Relaxed surfaces of Re2FeSn (F-43m)

Miller indices refer to the conventional cell with roughly a = 6.5 Å. A slab's termination, or an adsorbate's site, needn't be the most stable one. Unless it was free, the lattice is the bulk crystal's, which may come from another functional.

A (100) slab (8 Fe, 16 Re and 8 Sn atoms, net moment 22.6 μB), relaxed in r2SCAN with the first 12 atoms held:
32
Lattice="4.4193 0 0 0 8.8385 0 0 0 27.0196" pbc="T T F"
Sn 2.21 0 11.947
Re 0 2.21 11.947
Sn 2.21 4.419 11.947
Re 0 6.629 11.947
Re 0 0 13.51
Fe 2.21 2.21 13.51
Re 0 4.419 13.51
Fe 2.21 6.629 13.51
Re 2.21 0 15.072
Sn 0 2.21 15.072
Re 2.21 4.419 15.072
Sn 0 6.629 15.072
Sn 0 5.453 6.95
Fe 2.21 6.765 7.625
Sn 0 2.755 8.174
Re 2.21 4.485 8.91
Re 2.21 8.692 9.113
Re 0 7.237 9.166
Fe 0 0.877 9.846
Re 2.21 2.272 10.205
Fe 0 4.614 10.233
Re 2.21 6.549 10.402
Fe 0 8.805 16.635
Re 2.21 2.332 16.652
Re 2.21 6.589 16.688
Fe 0 4.426 16.765
Re 0 2.164 18.003
Re 0 6.669 18.042
Sn 2.21 0.1 18.489
Fe 2.21 3.081 19.126
Re 0 4.378 19.182
Sn 2.21 5.867 19.758

A (100) slab (4 Fe, 8 Re and 4 Sn atoms, net moment 13.2 μB), relaxed in r2SCAN with the first 8 atoms held:
16
Lattice="4.4193 0 0 0 4.4193 0 0 0 25.4571" pbc="T T F"
Fe 0 0 10.385
Re 2.21 2.21 10.385
Re 2.21 0 11.947
Sn 0 2.21 11.947
Re 0 0 13.51
Fe 2.21 2.21 13.51
Sn 2.21 0 15.072
Re 0 2.21 15.072
Fe 2.21 2.21 7.175
Re 0 0 7.388
Re 0 2.21 8.662
Sn 2.21 0 8.808
Fe 0 0 16.676
Re 2.21 2.21 16.703
Re 2.21 0 17.956
Sn 0 2.21 18.514

A (110) slab (5 Fe, 10 Re and 5 Sn atoms, net moment 16.1 μB), relaxed in r2SCAN with the first 4 atoms held:
20
Lattice="4.4193 0 0 0 6.2498 0 0 0 23.3585" pbc="T T F"
Re 0 0 11.679
Re 2.21 1.562 11.679
Fe 0 3.125 11.679
Sn 2.21 4.687 11.679
Sn 2.21 4.654 6.736
Fe 0 3.034 7.069
Re 0 0.023 7.419
Re 2.21 1.518 7.512
Re 0 4.629 9.294
Re 2.21 3.166 9.367
Fe 2.21 6.106 9.409
Sn 0 1.6 9.535
Sn 0 1.6 13.824
Fe 2.21 6.106 13.95
Re 2.21 3.166 13.992
Re 0 4.629 14.064
Re 2.21 1.518 15.847
Re 0 0.023 15.939
Fe 0 3.034 16.289
Sn 2.21 4.654 16.623

A (331) slab (16 Fe, 32 Re and 16 Sn atoms, net moment 50.2 μB), relaxed in r2SCAN with the first 22 atoms held:
64
Lattice="4.4193 0 0 0 19.2632 0 0 0 25.9904" pbc="T T F"
Sn 2.21 5.576 11.203
Sn 0 15.208 11.203
Fe 0 4.055 11.561
Fe 2.21 13.687 11.561
Re 2.21 2.535 11.92
Re 0 12.166 11.92
Re 0 1.014 12.278
Re 2.21 10.645 12.278
Sn 0 9.125 12.637
Sn 2.21 18.756 12.637
Fe 2.21 7.604 12.995
Fe 0 17.235 12.995
Re 0 6.083 13.354
Re 2.21 15.715 13.354
Re 2.21 4.562 13.712
Re 0 14.194 13.712
Sn 0 3.042 14.071
Sn 2.21 12.673 14.071
Fe 2.21 1.521 14.429
Fe 0 11.152 14.429
Re 0 0 14.787
Re 2.21 9.632 14.787
Fe 0 2.967 7.342
Sn 2.21 12.508 7.596
Re 2.21 1.46 7.944
Sn 0 7.981 7.908
Sn 2.21 17.612 7.934
Re 0 10.941 7.995
Re 0 0.092 8.199
Re 2.21 9.665 8.373
Fe 2.21 6.64 8.606
Fe 0 16.14 8.583
Re 2.21 3.788 8.991
Re 0 5.191 9.141
Re 2.21 14.674 9.295
Re 0 13.074 9.399
Sn 0 2.191 9.851
Fe 2.21 0.405 10.176
Fe 0 10.235 10.227
Re 0 18.158 10.401
Re 2.21 8.579 10.557
Re 0 7.115 10.816
Re 2.21 16.742 10.792
Re 0 8.159 15.135
Re 2.21 17.882 15.203
Sn 0 16.286 15.353
Sn 2.21 6.492 15.514
Fe 2.21 14.642 15.824
Re 2.21 3.501 16.089
Re 0 13.113 16.42
Re 0 1.951 16.513
Re 2.21 11.637 16.512
Fe 0 4.426 17.2
Sn 0 10.154 17.32
Fe 0 18.245 17.329
Re 0 7.109 17.394
Fe 2.21 8.64 17.376
Re 2.21 16.688 17.378
Sn 2.21 0.527 17.535
Re 0 15.336 17.752
Re 2.21 5.804 18.061
Sn 2.21 13.754 18.416
Fe 2.21 3.388 18.529
Sn 0 5.338 19.739
